Relaxed structures from a DFT study of these cases:
- the reaction O-H* + HfCp(NMe2)3 → O-Hf(C5H5)(NMe2)2* + HNMe2 (HfCp(NMe2)3 = (cyclopentadienyl)tris(dimethylamido)hafnium) at a full inhibitor layer of butanethiol (bound by BuSH + OH* → C4H9S* + H2O; 3.3 per nm²), less one molecule per cell, on amorphous HfO2 with 6.7 OH per nm²
- (cyclopentadienyl)tris(dimethylamido)hafnium adsorbed on a full inhibitor layer of butanethiol (bound by BuSH + OH* → C4H9S* + H2O; 3.3 per nm²), less one molecule per cell, on amorphous HfO2 with 6.7 OH per nm²
- the reaction [C4H9S]* + HfCp(NMe2)3 → NMe2* + [C4H9S]Hf(C5H5)(NMe2)2 (HfCp(NMe2)3 = (cyclopentadienyl)tris(dimethylamido)hafnium) at a full inhibitor layer of butanethiol (bound by BuSH + OH* → C4H9S* + H2O; 3.3 per nm²), less one molecule per cell, on amorphous HfO2 with 6.7 OH per nm²
- the reaction [C4H9S]* + HfCp(NMe2)3 → NMe2* + [C4H9S]Hf(C5H5)(NMe2)2 (HfCp(NMe2)3 = (cyclopentadienyl)tris(dimethylamido)hafnium) at a full inhibitor layer of butanethiol (bound by BuSH + OH* → C4H9S* + H2O; 3.3 per nm²) on amorphous HfO2 with 6.7 OH per nm²
- (cyclopentadienyl)tris(dimethylamido)hafnium adsorbed on a full inhibitor layer of butanethiol (bound by BuSH + OH* → C4H9S* + H2O; 3.3 per nm²) on amorphous HfO2 with 6.7 OH per nm²
- the reaction O-H* + HfCp(NMe2)3 → O-Hf(C5H5)(NMe2)2* + HNMe2 (HfCp(NMe2)3 = (cyclopentadienyl)tris(dimethylamido)hafnium) at a full inhibitor layer of butanethiol (bound by BuSH + OH* → C4H9S* + H2O; 3.3 per nm²) on amorphous HfO2 with 6.7 OH per nm²

They can include metastable forms and reference structures, such as a clean host or a free molecule. Learned potentials proposed many of the starting structures, and made any amorphous part.

A slab (C23H61Hf29N3O60S3), relaxed in r2SCAN+rVV10 with the first 49 atoms held:
179
Lattice="11.0452 0 0 -0.3012 10.8186 0 0 0 35" pbc="T T F"
H 3.936 6.808 6
O 4.147 7.473 6.655
H 0.503 1.544 7.021
H 2.618 3.776 7.005
O 1.034 0.885 7.479
O 1.971 3.436 7.627
H 6.892 8.544 7.691
O 1.544 9.102 7.869
O 9.528 8.735 8.066
Hf 3.057 7.979 8.209
H 4.377 10.627 8.22
O 2.018 6.307 8.3
O 4.565 9.685 8.311
O 6.901 8.257 8.61
Hf -0.088 9.996 8.559
O 10.165 4.413 8.75
Hf 2.333 1.742 8.914
O 4.261 1.958 8.916
Hf 1.026 4.792 8.981
H 6.879 6.044 8.958
O 9.872 0.572 9.287
O 6.962 5.309 9.578
O 7.571 2.533 9.751
Hf 8.725 8.243 9.782
O 1.72 0.124 9.932
Hf 5.617 9.168 10.042
O 1.548 3.061 10.13
Hf 8.717 4.309 10.109
O 3.958 7.954 10.117
Hf 5.618 2.347 10.356
O 9.403 6.454 10.389
O 10.53 9.066 10.431
O 5.564 0.263 10.567
Hf 8.797 1.012 10.78
O 7.66 9.826 10.836
O 0.983 5.385 10.872
O 5.046 4.194 10.951
O 6.887 7.56 10.973
O 9.74 2.813 11.216
Hf 6.206 5.764 11.69
O 1.466 8.172 11.661
Hf 0.733 10.249 11.7
Hf -0.152 6.857 11.828
Hf 0.517 3.438 11.92
O 7.726 4.499 11.956
O 4.279 2.079 12.061
O 6.846 1.814 12.203
Hf 3.387 7.977 12.179
O 5.192 9.052 12.168
O 9.968 0.191 12.261
O 1.006 1.502 12.361
O 4.18 6.151 12.359
O 10.279 5.03 12.608
O 2.801 10.189 12.588
Hf 5.131 0.316 12.682
Hf 7.376 8.714 12.737
Hf 4.023 3.961 12.802
O 9.394 8.119 12.796
O 2.038 4.134 13.186
O 6.824 6.867 13.402
O 6.662 10.448 13.54
Hf 7.385 3.183 13.592
O 5.775 4.384 13.614
O 0.424 9.9 13.709
O 0.391 6.849 13.904
Hf 10.777 1.074 13.995
O 8.84 1.796 14.286
O -0.028 3.143 14.265
O 3.037 8.071 14.259
O 3.785 2.762 14.527
O 4.424 0.151 14.645
Hf 10.279 5.129 14.59
Hf 10.131 8.61 14.739
Hf 2.224 10.087 14.739
O 8.275 4.743 14.817
O 7.893 8.705 14.918
O 6.467 1.92 15.043
O 1.572 1.164 15.065
Hf 1.931 3.32 15.146
Hf 7.879 0.254 15.157
H 4.903 7.523 15.206
Hf 7.499 6.661 15.277
O 3.291 5.207 15.421
Hf 1.891 6.827 15.41
O 9.575 10.534 15.351
O 9.517 6.833 15.607
O 5.49 7.079 15.844
O 0.911 8.6 15.815
O 0.818 5.031 15.851
Hf 4.629 1.715 15.993
H 6.322 3.591 16.581
O 5.38 3.591 16.782
O 2.877 2.699 16.947
Hf 4.499 5.518 16.937
H 8.183 3.92 17.068
O 3.036 7.131 17.127
S 3.102 10.432 17.218
S 6.777 0.475 17.442
H 1.237 0.572 17.54
H 3.135 8.04 17.46
H 10.569 3.235 17.55
H 3.023 3.326 17.685
H 5.694 9.029 17.662
S 7.067 5.938 17.772
C 8.054 4.409 18.038
H 9.911 5.505 18.108
H 0.815 8.899 18.084
C 1.928 0.056 18.21
C 6.292 9.68 18.301
H 7.29 9.244 18.398
C 10.311 3.444 18.597
C 9.42 4.686 18.645
O 3.612 4.866 18.571
H 7.47 3.741 18.674
H 10.051 10.521 18.72
C 0.969 9.663 18.849
H 9.752 2.569 18.946
H 2.261 0.776 18.961
H 1.117 4.478 19.07
H 9.731 8.081 19.177
H 1.176 2.74 19.355
C 0.535 3.621 19.417
H 3.972 4.5 19.386
C 10.667 10.015 19.474
H 4.678 10.365 19.515
H 5.987 2.164 19.638
H 1.633 9.228 19.607
H 9.298 5.021 19.682
H 4.777 7.87 19.689
C 5.633 9.848 19.659
C 9.932 8.784 19.99
H 8.494 0.867 20.312
C 5.38 8.511 20.347
H 6.248 10.489 20.302
H -0.237 10.738 20.286
C 5.406 2.664 20.401
H 6.164 4.763 20.354
H 8.975 9.048 20.447
H 0.291 3.785 20.471
H 6.33 7.985 20.494
H 8.375 2.581 20.742
H 10.524 8.256 20.742
C 5.495 4.025 20.776
C 8.595 1.585 21.143
H 4.132 1.014 21.182
C 4.421 2.054 21.219
H 9.655 1.588 21.443
H 3.692 9.171 21.536
C 4.664 8.69 21.679
C 4.553 4.256 21.815
C 3.887 3.041 22.081
H 8.238 6.034 22.21
H 4.486 7.736 22.178
H 7.641 9.991 22.179
N 7.728 1.282 22.261
H 4.376 5.195 22.317
H 6.481 5.992 22.42
H 5.25 9.317 22.356
Hf 6.328 2.682 22.758
H 3.122 2.887 22.827
C 8.062 0.019 22.874
C 7.426 5.723 22.888
H 9.111 0.002 23.211
N 7.494 4.308 23.181
H 9.617 4.265 23.172
H 4.486 0.511 23.679
H 7.124 10.656 23.743
C 8.767 4.002 23.82
H 7.529 6.323 23.803
H 8.844 2.938 24.056
N 5.698 1.989 24.565
C 4.739 0.91 24.665
H 8.886 4.567 24.756
H 3.803 1.235 25.146
H 5.135 0.073 25.259
H 6.748 3.333 25.786
C 6.049 2.5 25.873
H 5.163 2.856 26.418
H 6.518 1.722 26.495

A slab (C23H61Hf29N3O60S3), relaxed in r2SCAN+rVV10 with the first 49 atoms held:
179
Lattice="11.0452 0 0 -0.3012 10.8186 0 0 0 35" pbc="T T F"
H 3.936 6.808 6
O 4.147 7.473 6.655
H 0.503 1.544 7.021
H 2.618 3.776 7.005
O 1.034 0.885 7.479
O 1.971 3.436 7.627
H 6.892 8.544 7.691
O 1.544 9.102 7.869
O 9.528 8.735 8.066
Hf 3.057 7.979 8.209
H 4.377 10.627 8.22
O 2.018 6.307 8.3
O 4.565 9.685 8.311
O 6.901 8.257 8.61
Hf -0.088 9.996 8.559
O 10.165 4.413 8.75
Hf 2.333 1.742 8.914
O 4.261 1.958 8.916
Hf 1.026 4.792 8.981
H 6.879 6.044 8.958
O 9.872 0.572 9.287
O 6.962 5.309 9.578
O 7.571 2.533 9.751
Hf 8.725 8.243 9.782
O 1.72 0.124 9.932
Hf 5.617 9.168 10.042
O 1.548 3.061 10.13
Hf 8.717 4.309 10.109
O 3.958 7.954 10.117
Hf 5.618 2.347 10.356
O 9.403 6.454 10.389
O 10.53 9.066 10.431
O 5.564 0.263 10.567
Hf 8.797 1.012 10.78
O 7.66 9.826 10.836
O 0.983 5.385 10.872
O 5.046 4.194 10.951
O 6.887 7.56 10.973
O 9.74 2.813 11.216
Hf 6.206 5.764 11.69
O 1.466 8.172 11.661
Hf 0.733 10.249 11.7
Hf -0.152 6.857 11.828
Hf 0.517 3.438 11.92
O 7.726 4.499 11.956
O 4.279 2.079 12.061
O 6.846 1.814 12.203
Hf 3.387 7.977 12.179
O 5.192 9.052 12.168
O 9.963 0.19 12.264
O 1.002 1.5 12.358
O 4.179 6.151 12.361
O 10.28 5.03 12.609
O 2.801 10.187 12.587
Hf 5.131 0.316 12.682
Hf 7.378 8.716 12.736
Hf 4.024 3.962 12.806
O 9.397 8.117 12.798
O 2.038 4.127 13.185
O 6.822 6.869 13.396
O 6.662 10.449 13.541
Hf 7.383 3.182 13.595
O 5.776 4.388 13.619
O 0.423 9.899 13.71
O 0.401 6.842 13.904
Hf 10.775 1.073 13.995
O 8.838 1.797 14.291
O -0.027 3.143 14.267
O 3.042 8.071 14.263
O 3.789 2.759 14.531
O 4.423 0.142 14.645
Hf 10.283 5.126 14.591
Hf 10.132 8.611 14.74
Hf 2.224 10.081 14.738
O 8.281 4.742 14.812
O 7.895 8.705 14.916
O 6.461 1.918 15.042
O 1.574 1.166 15.057
Hf 1.934 3.317 15.144
Hf 7.874 0.255 15.16
H 4.893 7.527 15.18
Hf 7.503 6.66 15.267
O 3.301 5.21 15.392
Hf 1.896 6.821 15.409
O 9.575 10.535 15.354
O 9.521 6.833 15.601
O 5.478 7.082 15.82
O 0.914 8.594 15.814
O 0.824 5.027 15.858
Hf 4.622 1.697 15.995
H 6.322 3.551 16.661
O 5.369 3.568 16.808
O 2.88 2.702 16.945
Hf 4.532 5.502 16.899
H 8.143 3.873 17.11
O 3.029 7.103 17.155
S 3.049 10.434 17.231
H 1.124 0.487 17.359
S 6.742 0.453 17.431
H 3.144 8.026 17.447
H 5.672 8.995 17.558
H 3.029 3.28 17.718
S 7.063 5.94 17.736
H 10.373 2.996 17.755
H 9.922 5.439 17.961
C 1.801 0.07 18.107
C 8.033 4.416 18.055
H 0.734 8.889 18.121
C 6.278 9.619 18.217
H 7.281 9.187 18.265
C 9.41 4.722 18.614
O 3.696 4.869 18.579
H 9.928 10.534 18.585
C 10.259 3.461 18.745
H 7.453 3.796 18.74
H 1.104 4.478 18.672
H 2.062 0.868 18.804
C 0.855 9.716 18.824
H 3.032 5.361 19.066
H 9.628 8.134 19.231
C 0.583 3.774 19.325
H 9.738 2.723 19.365
H 1.206 2.883 19.427
C 10.533 10.099 19.39
H 4.972 7.654 19.529
H 4.668 10.156 19.516
H 9.308 5.207 19.591
H 1.507 9.359 19.631
C 5.657 9.694 19.599
H 4.602 1.752 19.801
C 9.801 8.904 19.988
H 10.953 0.069 20.144
H 7.548 1.717 20.225
C 5.523 8.307 20.22
H 0.494 4.228 20.316
H 6.515 7.855 20.324
H 6.252 10.342 20.251
H 8.83 9.191 20.399
C 3.931 1.976 20.619
H 6.557 3.095 20.737
H 10.381 8.448 20.795
H 4.263 4.15 20.947
C 7.271 2.346 21.088
H 2.714 10.816 21.062
C 3.761 3.238 21.234
C 3.097 1.051 21.288
H 8.182 2.883 21.402
H 3.782 8.689 21.45
C 4.812 8.34 21.564
H 7.744 10.761 21.867
H 4.777 7.35 22.024
N 6.718 1.566 22.173
C 2.395 1.746 22.305
C 2.809 3.096 22.274
H 5.308 9.023 22.259
C 7.695 0.617 22.665
H 2.472 3.881 22.935
H 1.689 1.315 22.999
Hf 4.857 1.817 22.98
H 8.587 1.127 23.064
H 2.559 10.018 23.285
H 6.976 10.817 23.461
H 7.143 3.89 23.623
N 4.471 0.207 24.186
H 6.1 5.215 24.18
H 3.641 8.983 24.22
C 3.174 9.978 24.182
N 5.285 3.266 24.356
C 6.407 4.175 24.377
H 2.51 10.053 25.057
H 3.888 4.62 25.213
C 5.297 0.09 25.381
H 6.029 0.899 25.434
H 3.474 2.9 25.359
C 4.306 3.611 25.364
H 6.908 4.173 25.358
H 5.54 9.952 25.396
H 4.686 0.131 26.295
H 4.745 3.592 26.373

A slab (C23H61Hf29N3O60S3), relaxed in r2SCAN+rVV10 with the first 49 atoms held:
179
Lattice="11.0452 0 0 -0.3012 10.8186 0 0 0 35" pbc="T T F"
H 3.936 6.808 6
O 4.147 7.473 6.655
H 0.503 1.544 7.021
H 2.618 3.776 7.005
O 1.034 0.885 7.479
O 1.971 3.436 7.627
H 6.892 8.544 7.691
O 1.544 9.102 7.869
O 9.528 8.735 8.066
Hf 3.057 7.979 8.209
H 4.377 10.627 8.22
O 2.018 6.307 8.3
O 4.565 9.685 8.311
O 6.901 8.257 8.61
Hf -0.088 9.996 8.559
O 10.165 4.413 8.75
Hf 2.333 1.742 8.914
O 4.261 1.958 8.916
Hf 1.026 4.792 8.981
H 6.879 6.044 8.958
O 9.872 0.572 9.287
O 6.962 5.309 9.578
O 7.571 2.533 9.751
Hf 8.725 8.243 9.782
O 1.72 0.124 9.932
Hf 5.617 9.168 10.042
O 1.548 3.061 10.13
Hf 8.717 4.309 10.109
O 3.958 7.954 10.117
Hf 5.618 2.347 10.356
O 9.403 6.454 10.389
O 10.53 9.066 10.431
O 5.564 0.263 10.567
Hf 8.797 1.012 10.78
O 7.66 9.826 10.836
O 0.983 5.385 10.872
O 5.046 4.194 10.951
O 6.887 7.56 10.973
O 9.74 2.813 11.216
Hf 6.206 5.764 11.69
O 1.466 8.172 11.661
Hf 0.733 10.249 11.7
Hf -0.152 6.857 11.828
Hf 0.517 3.438 11.92
O 7.726 4.499 11.956
O 4.279 2.079 12.061
O 6.846 1.814 12.203
Hf 3.387 7.977 12.179
O 5.192 9.052 12.168
O 9.97 0.191 12.261
O 1.007 1.504 12.361
O 4.181 6.151 12.361
O 10.279 5.031 12.609
O 2.802 10.189 12.589
Hf 5.13 0.315 12.682
Hf 7.377 8.712 12.737
Hf 4.022 3.96 12.802
O 9.395 8.12 12.796
O 2.037 4.137 13.19
O 6.824 6.866 13.402
O 6.663 10.448 13.537
Hf 7.386 3.182 13.589
O 5.775 4.382 13.613
O 0.426 9.901 13.709
O 0.393 6.85 13.906
Hf 10.78 1.077 13.995
O 8.842 1.797 14.284
O -0.027 3.146 14.27
O 3.036 8.071 14.26
O 3.781 2.763 14.527
O 4.423 0.154 14.645
Hf 10.278 5.131 14.592
Hf 10.131 8.611 14.74
Hf 2.225 10.088 14.738
O 8.274 4.743 14.819
O 7.893 8.704 14.918
O 6.468 1.918 15.039
O 1.575 1.168 15.061
Hf 7.88 0.254 15.152
Hf 1.932 3.33 15.151
H 4.892 7.501 15.193
Hf 7.497 6.66 15.278
O 3.282 5.208 15.434
Hf 1.889 6.83 15.416
O 9.576 10.536 15.351
O 9.517 6.835 15.607
O 5.481 7.061 15.834
O 0.909 8.603 15.82
O 0.811 5.034 15.859
Hf 4.628 1.717 15.992
H 6.318 3.604 16.495
O 5.389 3.598 16.752
Hf 4.5 5.518 16.949
O 2.887 2.707 16.95
H 8.173 3.92 17.086
O 3.037 7.143 17.134
S 3.063 10.447 17.233
H 1.14 0.497 17.368
S 6.765 0.451 17.428
H 3.127 8.059 17.453
H 5.67 9.004 17.6
H 10.502 3.15 17.651
H 3.045 3.303 17.71
S 7.061 5.95 17.769
C 8.05 4.427 18.049
H 9.914 5.501 18.037
C 1.822 0.087 18.115
H 0.798 8.891 18.158
C 6.278 9.637 18.25
H 7.273 9.192 18.326
H 9.941 10.479 18.524
C 9.418 4.728 18.634
O 3.658 4.837 18.576
C 10.298 3.48 18.679
H 7.47 3.772 18.7
H 2.079 0.897 18.799
C 0.884 9.736 18.846
H 1.129 4.541 18.922
H 9.754 2.657 19.155
H 9.707 8.098 19.284
H 1.198 2.853 19.424
C 0.563 3.741 19.406
C 10.538 10.1 19.363
H 3.795 4.719 19.519
H 4.669 10.287 19.487
H 6.054 2.112 19.573
H 9.303 5.142 19.644
H 4.861 7.764 19.596
C 5.63 9.778 19.615
H 1.523 9.413 19.678
C 9.827 8.915 20.003
H 10.915 0.108 20.081
C 5.392 2.627 20.255
C 5.393 8.431 20.289
H 6.242 10.417 20.262
H 3.7 1.199 20.427
H 0.376 4.041 20.442
H 8.833 9.19 20.363
H 8.456 0.937 20.474
H 6.353 7.944 20.495
C 4.142 2.145 20.704
H 6.479 4.523 20.724
H 8.166 2.625 20.933
C 5.617 3.885 20.861
H 10.393 8.527 20.855
C 8.392 1.632 21.329
H 3.582 8.967 21.344
C 3.584 3.109 21.581
C 4.581 8.584 21.568
C 4.494 4.187 21.678
H 9.395 1.68 21.781
H 2.64 3.028 22.099
H 4.463 7.633 22.092
H 7.551 9.967 22.169
N 7.4 1.218 22.298
H 4.374 5.071 22.286
H 5.054 9.294 22.253
H 2.871 0.55 22.491
Hf 5.689 2.234 22.743
C 7.472 10.777 22.912
H 8.752 0.034 23.411
C 3.204 0.335 23.507
H 2.96 10.061 23.613
H 6.735 10.472 23.657
N 4.479 0.957 23.789
H 8.443 3.153 23.963
H 2.425 0.684 24.204
N 6.391 3.46 24.217
H 8.001 4.838 24.315
C 7.763 3.784 24.536
H 4.428 3.984 24.763
H 5.574 5.341 24.781
C 5.464 4.262 24.986
C 4.903 0.609 25.138
H 4.75 10.341 25.242
H 5.842 1.105 25.394
H 7.973 3.628 25.606
H 4.15 0.906 25.884
H 5.613 4.121 26.068

A slab (C12H38Hf28O60S3), relaxed in r2SCAN+rVV10 with the first 49 atoms held:
141
Lattice="11.0452 0 0 -0.3012 10.8186 0 0 0 30" pbc="T T F"
H 3.936 6.808 6
O 4.147 7.473 6.655
H 0.503 1.544 7.021
H 2.618 3.776 7.005
O 1.034 0.885 7.479
O 1.971 3.436 7.627
H 6.892 8.544 7.691
O 1.544 9.102 7.87
O 9.528 8.735 8.066
Hf 3.057 7.979 8.209
H 4.377 10.627 8.22
O 2.018 6.307 8.3
O 4.565 9.685 8.312
O 6.901 8.257 8.61
Hf -0.088 9.996 8.559
O 10.165 4.413 8.75
Hf 2.333 1.742 8.914
O 4.261 1.958 8.916
Hf 1.026 4.792 8.981
H 6.879 6.044 8.958
O 9.872 0.572 9.287
O 6.962 5.309 9.578
O 7.571 2.533 9.751
Hf 8.725 8.243 9.782
O 1.72 0.124 9.932
Hf 5.617 9.168 10.042
O 1.548 3.061 10.13
Hf 8.717 4.309 10.109
O 3.958 7.954 10.117
Hf 5.618 2.347 10.356
O 9.403 6.454 10.389
O 10.53 9.066 10.431
O 5.564 0.263 10.567
Hf 8.797 1.012 10.78
O 7.66 9.826 10.836
O 0.983 5.385 10.872
O 5.046 4.194 10.951
O 6.887 7.56 10.973
O 9.74 2.813 11.216
Hf 6.206 5.764 11.69
O 1.466 8.172 11.661
Hf 0.733 10.249 11.7
Hf -0.152 6.857 11.828
Hf 0.517 3.438 11.92
O 7.726 4.499 11.956
O 4.279 2.079 12.061
O 6.846 1.814 12.203
Hf 3.387 7.977 12.179
O 5.192 9.052 12.168
O 9.966 0.19 12.262
O 1.004 1.501 12.36
O 4.178 6.151 12.359
O 10.279 5.03 12.61
O 2.801 10.188 12.589
Hf 5.132 0.316 12.682
Hf 7.376 8.715 12.736
Hf 4.024 3.961 12.805
O 9.396 8.118 12.796
O 2.038 4.126 13.185
O 6.821 6.869 13.398
O 6.661 10.448 13.539
Hf 7.382 3.183 13.597
O 5.776 4.39 13.615
O 0.424 9.899 13.709
O 0.399 6.845 13.903
Hf 10.776 1.073 13.994
O 8.839 1.796 14.287
O -0.028 3.142 14.268
O 3.045 8.07 14.263
O 3.791 2.762 14.532
O 4.424 0.146 14.647
Hf 10.281 5.126 14.591
Hf 10.131 8.61 14.737
Hf 2.224 10.084 14.738
O 8.279 4.741 14.823
O 7.893 8.705 14.915
O 6.46 1.922 15.039
O 1.573 1.162 15.062
Hf 1.933 3.314 15.145
Hf 7.878 0.253 15.156
H 4.886 7.512 15.18
Hf 7.497 6.659 15.271
O 3.304 5.21 15.397
Hf 1.897 6.822 15.404
O 9.576 10.534 15.351
O 9.517 6.834 15.598
O 0.828 5.032 15.848
O 5.47 7.071 15.824
O 0.915 8.595 15.812
Hf 4.628 1.702 15.997
H 6.321 3.566 16.716
O 5.364 3.576 16.822
O 2.871 2.689 16.944
Hf 4.514 5.499 16.915
H 8.087 3.854 17.223
O 3.025 7.108 17.161
S 3.086 10.421 17.226
S 6.765 0.477 17.428
H 3.157 8.036 17.427
H 1.164 0.454 17.479
H 10.398 3.135 17.549
H 5.606 9.062 17.627
H 3.019 3.298 17.697
H 9.88 5.573 17.74
S 7.049 5.974 17.757
C 8.067 4.49 18.116
H 0.903 8.794 18.079
C 1.87 0.001 18.179
C 6.27 9.667 18.248
H 7.25 9.185 18.267
C 10.418 3.64 18.526
O 3.587 4.827 18.549
C 9.499 4.86 18.476
H 10.02 10.353 18.637
H 0.402 3.988 18.657
C 0.971 9.582 18.832
H 2.145 0.762 18.913
H 7.566 3.942 18.915
H 9.783 7.893 18.913
H 2.925 5.36 18.994
H 9.107 2.15 19.426
H 9.509 5.375 19.443
C 10.619 9.832 19.395
C 10.062 2.643 19.619
H 4.607 7.969 19.587
H 1.637 9.216 19.624
C 5.704 9.812 19.65
H 4.812 10.447 19.609
H 10.82 1.863 19.692
C 9.921 8.536 19.787
C 5.334 8.46 20.248
H 8.936 8.721 20.222
H 6.213 7.807 20.263
H 6.43 10.326 20.289
H 10.672 10.504 20.258
H 10.509 7.977 20.52
H 9.997 3.139 20.592
C 4.747 8.585 21.647
H 3.855 9.217 21.64
H 4.466 7.611 22.052
H 5.465 9.038 22.335

A slab (C12H38Hf28O60S3), relaxed in r2SCAN+rVV10 with the first 49 atoms held:
141
Lattice="11.0452 0 0 -0.3012 10.8186 0 0 0 30" pbc="T T F"
H 3.936 6.808 6
O 4.147 7.473 6.655
H 0.503 1.544 7.021
H 2.618 3.776 7.005
O 1.034 0.885 7.479
O 1.971 3.436 7.627
H 6.892 8.544 7.691
O 1.544 9.102 7.87
O 9.528 8.735 8.066
Hf 3.057 7.979 8.209
H 4.377 10.627 8.22
O 2.018 6.307 8.3
O 4.565 9.685 8.312
O 6.901 8.257 8.61
Hf -0.088 9.996 8.559
O 10.165 4.413 8.75
Hf 2.333 1.742 8.914
O 4.261 1.958 8.916
Hf 1.026 4.792 8.981
H 6.879 6.044 8.958
O 9.872 0.572 9.287
O 6.962 5.309 9.578
O 7.571 2.533 9.751
Hf 8.725 8.243 9.782
O 1.72 0.124 9.932
Hf 5.617 9.168 10.042
O 1.548 3.061 10.13
Hf 8.717 4.309 10.109
O 3.958 7.954 10.117
Hf 5.618 2.347 10.356
O 9.403 6.454 10.389
O 10.53 9.066 10.431
O 5.564 0.263 10.567
Hf 8.797 1.012 10.78
O 7.66 9.826 10.836
O 0.983 5.385 10.872
O 5.046 4.194 10.951
O 6.887 7.56 10.973
O 9.74 2.813 11.216
Hf 6.206 5.764 11.69
O 1.466 8.172 11.661
Hf 0.733 10.249 11.7
Hf -0.152 6.857 11.828
Hf 0.517 3.438 11.92
O 7.726 4.499 11.956
O 4.279 2.079 12.061
O 6.846 1.814 12.203
Hf 3.387 7.977 12.179
O 5.192 9.052 12.168
O 9.966 0.19 12.263
O 1.004 1.5 12.361
O 4.178 6.15 12.356
O 10.28 5.031 12.611
O 2.799 10.187 12.586
Hf 5.135 0.317 12.68
Hf 7.379 8.714 12.736
Hf 4.022 3.964 12.804
O 9.397 8.116 12.8
O 2.036 4.127 13.184
O 6.824 6.869 13.4
O 6.664 10.447 13.539
Hf 7.38 3.182 13.599
O 5.775 4.388 13.617
O 0.422 9.894 13.71
O 0.401 6.847 13.905
Hf 10.776 1.072 13.995
O 8.837 1.793 14.289
O -0.029 3.141 14.271
O 3.043 8.071 14.26
O 3.785 2.764 14.529
O 4.42 0.151 14.637
Hf 10.283 5.125 14.592
Hf 10.136 8.61 14.746
Hf 2.227 10.086 14.732
O 8.281 4.74 14.82
O 7.898 8.705 14.92
O 6.457 1.918 15.044
O 1.574 1.159 15.06
Hf 1.93 3.315 15.146
Hf 7.88 0.248 15.157
H 4.906 7.544 15.2
Hf 7.502 6.659 15.272
O 3.306 5.209 15.39
Hf 1.897 6.827 15.405
O 9.578 10.536 15.355
O 9.52 6.83 15.6
O 0.832 5.036 15.85
O 5.485 7.087 15.836
O 0.918 8.595 15.826
Hf 4.614 1.704 15.991
H 6.305 3.544 16.726
O 5.346 3.574 16.815
O 2.859 2.681 16.946
Hf 4.518 5.506 16.902
O 3.05 7.117 17.149
H 8.011 3.815 17.153
S 3.103 10.397 17.204
H 10.256 3.063 17.251
S 6.737 0.498 17.403
H 3.232 8.056 17.35
H 0.735 10.677 17.46
H 3.021 3.305 17.684
H 9.876 5.46 17.758
S 7.06 5.95 17.759
H 7.042 9.073 18.017
H 9.783 9.704 17.992
C 8.022 4.418 18.068
H 10.319 8.035 18.203
C 1.561 10.629 18.171
C 10.326 3.421 18.29
H 5.337 9.421 18.336
H 0.333 3.681 18.445
C 9.479 4.688 18.423
C 6.352 9.809 18.435
O 3.574 4.833 18.528
H 1.601 8.539 18.649
H 1.937 0.777 18.671
C 9.982 8.928 18.737
H 7.501 3.865 18.85
H 8.894 1.965 19.046
H 2.908 5.373 18.961
H 10.564 1.424 19.084
C 9.92 2.293 19.229
H 9.037 8.684 19.223
C 1.388 9.482 19.16
H 9.544 5.087 19.441
C -0.016 9.371 19.756
C 6.689 10.104 19.884
H 7.713 10.49 19.949
H 2.134 9.586 19.955
H 10.732 10.32 20.217
H 6.332 0.078 20.257
H 9.997 2.602 20.275
H 7.095 8.029 20.296
H 0.021 8.637 20.568
H 5.5 8.555 20.782
C 6.551 8.861 20.757
C 7.064 9.096 22.17
H 8.129 9.341 22.157
H 6.54 9.928 22.645
H 6.931 8.214 22.798
